Relaxed point defects in WO3 (P21/c)

Each is one defect in a periodic cell, named by the atoms that it adds and removes. Nearby atoms may have rearranged, and its site needn't be the most stable one. Unless it was free, the lattice is the bulk crystal's, which may come from another functional.

Ti in place of one W atom (O48TiW15, charge -2), loosely relaxed in r2SCAN:
64
Lattice="7.3412 -7.5537 -0.0122 -7.3412 -7.5537 0.0122 7.235 0 -7.7516" pbc="T T T"
O 8.807 -11.591 -7.721
O 12.99 -7.597 -7.744
O 8.797 -4.049 -7.724
O 3.568 -11.602 -6.098
W 5.42 -11.214 -6.072
O 1.997 -9.529 -6.053
O 9.381 -9.513 -6.054
W 1.71 -7.75 -6.053
W 9.16 -7.725 -6.08
O 3.594 -4.06 -6.097
O 3.577 -7.313 -6.043
O 10.9 -7.252 -6.037
W 5.401 -3.558 -6.048
O 5.735 -13.078 -5.871
O 5.704 -5.627 -5.932
O 5.159 -9.429 -5.709
O 5.135 -1.853 -5.689
W 1.747 -11.503 -5.552
O 7.298 -11.019 -5.571
O 7.265 -7.833 -5.599
W 5.442 -7.388 -5.618
O 1.528 -5.711 -5.585
O 8.831 -5.723 -5.591
O 7.268 -3.511 -5.558
O -0.032 -7.826 -5.525
Ti -1.886 -7.314 -5.502
W 1.75 -3.937 -5.548
O 5.178 -11.385 -3.888
O 2.039 -7.824 -3.901
O 9.341 -7.829 -3.916
O 5.221 -7.317 -3.862
O 5.19 -3.872 -3.906
O 2.057 -11.244 -3.832
O 2.063 -3.681 -3.828
O -2.12 -7.275 -3.738
O -0.027 -11.619 -2.193
W 5.491 -11.144 -2.177
O -1.605 -9.386 -2.159
O 5.75 -9.369 -2.156
W 1.785 -7.772 -2.159
W 9.117 -7.774 -2.169
O -0.003 -7.246 -2.164
O 7.317 -7.243 -2.208
O -0.026 -4.064 -2.196
W 5.49 -3.598 -2.189
O 2.117 -13.276 -2.055
O 2.128 -5.723 -2.06
O 1.494 -9.516 -1.842
W -1.899 -7.338 -1.769
O 1.487 -1.961 -1.831
W 1.831 -11.543 -1.706
O 3.636 -11.024 -1.663
O -3.723 -7.833 -1.681
O 3.647 -7.845 -1.705
W 5.466 -7.367 -1.694
O -2.131 -5.561 -1.673
O 5.203 -5.588 -1.734
W 1.831 -3.993 -1.708
O 3.636 -3.477 -1.668
O -1.566 -11.099 -0.065
O 1.606 -7.481 -0.057
O -1.62 -7.634 -0.023
O -5.778 -7.479 -0.038
O -1.558 -3.502 -0.044

Ti in place of one W atom (O48TiW15), loosely relaxed in r2SCAN:
64
Lattice="7.3412 -7.5537 -0.0122 -7.3412 -7.5537 0.0122 7.235 0 -7.7516" pbc="T T T"
O 8.814 -11.604 -7.701
O 5.663 -11.225 -7.735
O 5.645 -7.641 -7.674
O 13.042 -7.523 -7.746
O 8.833 -4.021 -7.705
O 5.658 -3.482 -7.739
O 10.849 -7.365 -6.238
O 9.298 -9.55 -6.065
W 1.71 -7.806 -6.075
W 9.082 -7.774 -6.133
O 3.602 -4.068 -6.057
O 3.616 -11.699 -6.013
W 5.41 -11.142 -5.989
O 2.06 -9.571 -6.018
O 3.599 -7.297 -6.008
W 5.422 -3.608 -6
O 5.719 -5.603 -5.86
Ti 12.727 -7.571 -5.847
O 5.108 -9.41 -5.729
O 5.807 -13.209 -5.565
O 7.271 -11.082 -5.551
O -0.037 -7.912 -5.589
O 7.203 -7.854 -5.557
O 1.522 -5.764 -5.607
O 8.82 -5.759 -5.643
O 7.275 -3.512 -5.554
O 5.097 -1.872 -5.56
W 1.766 -11.55 -5.539
W 5.408 -7.35 -5.541
W 1.753 -3.997 -5.543
O 5.154 -13.917 -4.433
O 9.311 -7.8 -3.987
O 5.201 -11.301 -3.856
O 2.049 -7.826 -3.905
O 5.206 -3.856 -3.873
O 2.042 -11.309 -3.818
O 5.168 -7.341 -3.789
O 2.055 -3.742 -3.827
O -0.085 -7.311 -2.324
W 1.789 -7.778 -2.172
W 9.136 -7.751 -2.24
O 7.327 -7.285 -2.224
W 5.49 -3.581 -2.162
O -0.025 -11.604 -2.146
W 5.485 -11.114 -2.139
O -1.601 -9.365 -2.117
O 5.722 -9.341 -2.082
O -0.019 -3.99 -2.144
O 2.106 -13.297 -2.027
O -3.585 -7.765 -1.978
O 2.058 -5.74 -2.028
O 1.532 -9.522 -1.858
O 1.597 -1.941 -1.885
O 5.225 -5.591 -1.777
W 1.823 -11.558 -1.686
O 3.632 -7.803 -1.658
W 5.46 -7.349 -1.734
O -2.045 -5.567 -1.651
W 1.832 -3.991 -1.692
O 3.645 -11.062 -1.641
W -1.822 -7.339 -1.613
O 3.657 -3.514 -1.65
O -5.672 -7.558 -0.07
O 1.437 -7.529 -0.096

Ti in place of one W atom (O48TiW15, charge +2), loosely relaxed in r2SCAN:
64
Lattice="7.3412 -7.5537 -0.0122 -7.3412 -7.5537 0.0122 7.235 0 -7.7516" pbc="T T T"
O 8.974 -11.567 -7.7
O 5.555 -7.8 -7.715
O 12.809 -7.576 -7.658
O 9.073 -4.05 -7.681
O 5.487 -3.203 -7.742
W 5.403 -10.985 -6.119
W 1.772 -7.745 -6.051
O 5.703 -5.552 -6.093
O 2.017 -9.511 -6.006
O 9.365 -9.512 -5.991
W 9.127 -7.746 -6.048
O 3.574 -7.254 -5.984
O 5.717 -13.034 -5.916
O 10.933 -7.252 -5.859
O 3.609 -4.028 -5.923
W 5.389 -3.455 -5.919
O 3.651 -11.578 -5.786
O 7.243 -11 -5.706
O 5.117 -9.301 -5.66
O 7.26 -7.793 -5.694
O 7.262 -3.479 -5.736
W 1.743 -11.519 -5.553
O -0.104 -7.798 -5.63
W 5.457 -7.237 -5.589
O 1.479 -5.721 -5.638
O 8.844 -5.725 -5.631
W 1.733 -3.964 -5.561
W 5.467 -14.76 -5.535
O 5.13 -1.772 -5.495
O 1.923 -7.804 -3.917
O 9.201 -7.832 -3.896
O 5.359 -3.972 -3.948
O 1.824 -11.286 -3.813
O 5.459 -11.132 -3.784
O -1.995 -7.106 -3.77
O 5.324 -7.075 -3.848
O 1.87 -3.761 -3.822
O 5.679 -10.018 -3.138
O -1.57 -9.345 -2.355
W 1.801 -7.807 -2.159
W 5.481 -3.552 -2.229
O 7.145 -7.621 -2.114
W 1.76 -0.289 -2.129
O 1.952 -13.36 -2.033
O -0.065 -11.582 -2.009
O 0.016 -7.312 -2.044
O 2.196 -5.789 -2.029
O 0 -4.105 -1.965
O 3.624 -11.16 -1.925
O 3.797 -8.025 -1.932
O 3.648 -3.446 -1.913
O 1.567 -9.54 -1.837
O -3.704 -7.881 -1.804
O 1.561 -2.023 -1.814
W 1.831 -11.594 -1.709
W -1.872 -7.499 -1.669
W 1.832 -4.059 -1.693
Ti -1.863 -3.913 -1.661
W 5.416 -7.215 -1.626
O 5.156 -5.482 -1.565
O -2.135 -5.704 -1.517
O -1.771 -10.866 -0.107
O 1.821 -7.53 -0.054
O -5.712 -7.529 -0.042

Ti in place of one W atom (O48TiW15, charge -1, atomic moments summing to 0.8 μB), loosely relaxed in r2SCAN:
64
Lattice="7.3412 -7.5537 -0.0122 -7.3412 -7.5537 0.0122 7.235 0 -7.7516" pbc="T T T"
O 8.821 -11.593 -7.719
O 5.549 -7.635 -7.703
O 12.902 -7.598 -7.736
O 8.818 -4.048 -7.721
O 3.57 -11.603 -6.075
W 5.4 -11.188 -6.061
O 9.402 -9.506 -6.057
W 9.148 -7.735 -6.053
O 3.591 -4.069 -6.079
O 2.011 -9.516 -6.043
W 1.736 -7.749 -6.044
W 5.385 -3.553 -6.048
O 5.75 -13.085 -5.906
O 3.577 -7.277 -5.935
O 5.722 -5.63 -5.891
O 10.903 -7.224 -5.835
Ti 5.473 -14.863 -5.732
O 5.146 -9.411 -5.699
O 5.123 -1.842 -5.742
O 7.294 -10.999 -5.585
O -0.047 -7.813 -5.557
O 7.27 -7.847 -5.641
W 5.448 -7.378 -5.586
O 1.503 -5.71 -5.583
O 8.805 -5.72 -5.594
O 7.267 -3.487 -5.576
W 1.726 -11.511 -5.545
W 1.733 -3.945 -5.543
O 5.196 -11.388 -3.884
O 1.961 -7.829 -3.898
O 9.224 -7.836 -3.916
O 5.202 -3.826 -3.909
O 2.035 -11.246 -3.826
O -1.982 -7.331 -3.775
O 5.286 -7.334 -3.819
O 2.044 -3.684 -3.824
O -0.032 -11.633 -2.175
W 5.502 -11.134 -2.174
W 1.785 -7.78 -2.151
W 9.1 -7.773 -2.164
O -0.026 -4.066 -2.179
W 5.501 -3.583 -2.188
O 2.123 -13.285 -2.053
O -1.578 -9.382 -2.104
O 5.766 -9.365 -2.134
O -0.034 -7.239 -2.133
O 7.311 -7.227 -2.117
O 2.122 -5.734 -2.057
O 1.481 -9.51 -1.824
O 3.644 -7.869 -1.776
O -3.684 -7.835 -1.84
O 1.498 -1.953 -1.813
W 1.838 -11.552 -1.705
O 3.635 -11.023 -1.676
W 5.451 -7.358 -1.722
W -1.882 -7.342 -1.685
O -2.142 -5.575 -1.672
O 5.181 -5.595 -1.747
W 1.841 -4.001 -1.708
O 3.638 -3.48 -1.68
O -1.591 -11.109 -0.054
O -5.681 -7.48 -0.038
O 1.707 -7.463 -0.044
O -1.577 -3.539 -0.046

Ti in place of one W atom (O48TiW15, charge +1, atomic moments summing to 0.8 μB), loosely relaxed in r2SCAN:
64
Lattice="7.3412 -7.5537 -0.0122 -7.3412 -7.5537 0.0122 7.235 0 -7.7516" pbc="T T T"
O 8.813 -11.616 -7.693
O 5.628 -11.038 -7.741
O 8.845 -4.037 -7.698
O 5.636 -7.683 -7.629
O 9.281 -9.547 -6.059
W 1.778 -7.776 -6.068
W 9.153 -7.759 -6.093
O 10.912 -7.367 -6.078
O 3.624 -11.648 -6.019
W 5.382 -11.023 -5.998
O 2.068 -9.541 -6.033
O 3.601 -7.241 -5.982
O 5.755 -5.595 -5.952
O 3.589 -4.086 -6.043
W 5.413 -3.672 -6.03
Ti 5.506 -0.222 -5.941
O 5.692 -13.235 -5.788
O 7.218 -11.11 -5.554
O 5.078 -9.32 -5.638
O -0.027 -7.888 -5.569
O 1.506 -5.752 -5.582
O 8.856 -5.744 -5.607
O 7.272 -3.506 -5.582
W 1.752 -11.532 -5.535
O 7.221 -7.807 -5.516
W 5.458 -7.33 -5.523
W 1.732 -3.986 -5.542
O 5.086 -1.935 -5.496
O 5.441 -13.811 -4.616
O 9.311 -7.829 -3.955
O 5.187 -11.352 -3.899
O 2.024 -7.843 -3.893
O 5.22 -3.958 -3.871
O 2.021 -11.273 -3.817
O 5.186 -7.205 -3.777
O 2.012 -3.712 -3.831
O -0.106 -7.334 -2.295
W 5.478 -11.122 -2.182
O -1.644 -9.358 -2.201
O 5.682 -9.357 -2.199
W 1.744 -7.776 -2.167
W 9.109 -7.766 -2.215
O 7.313 -7.294 -2.207
W 5.489 -3.582 -2.182
O -0.034 -11.586 -2.126
O -0.045 -3.999 -2.13
O 2.088 -13.299 -2.038
O 2.028 -5.741 -2.048
O -3.617 -7.788 -1.895
O 1.534 -9.516 -1.818
W 5.431 -7.35 -1.758
O 1.569 -1.952 -1.84
W 1.824 -11.563 -1.678
O 3.629 -7.781 -1.692
O -2.062 -5.616 -1.67
W 1.824 -3.997 -1.687
O 3.644 -3.538 -1.68
O 3.644 -11.089 -1.65
W -1.849 -7.384 -1.57
O 5.262 -5.59 -1.624
O -5.663 -7.522 -0.051
O 1.528 -7.496 -0.053
O 5.802 -7.774 -0.038
O -1.613 -3.459 -0.005
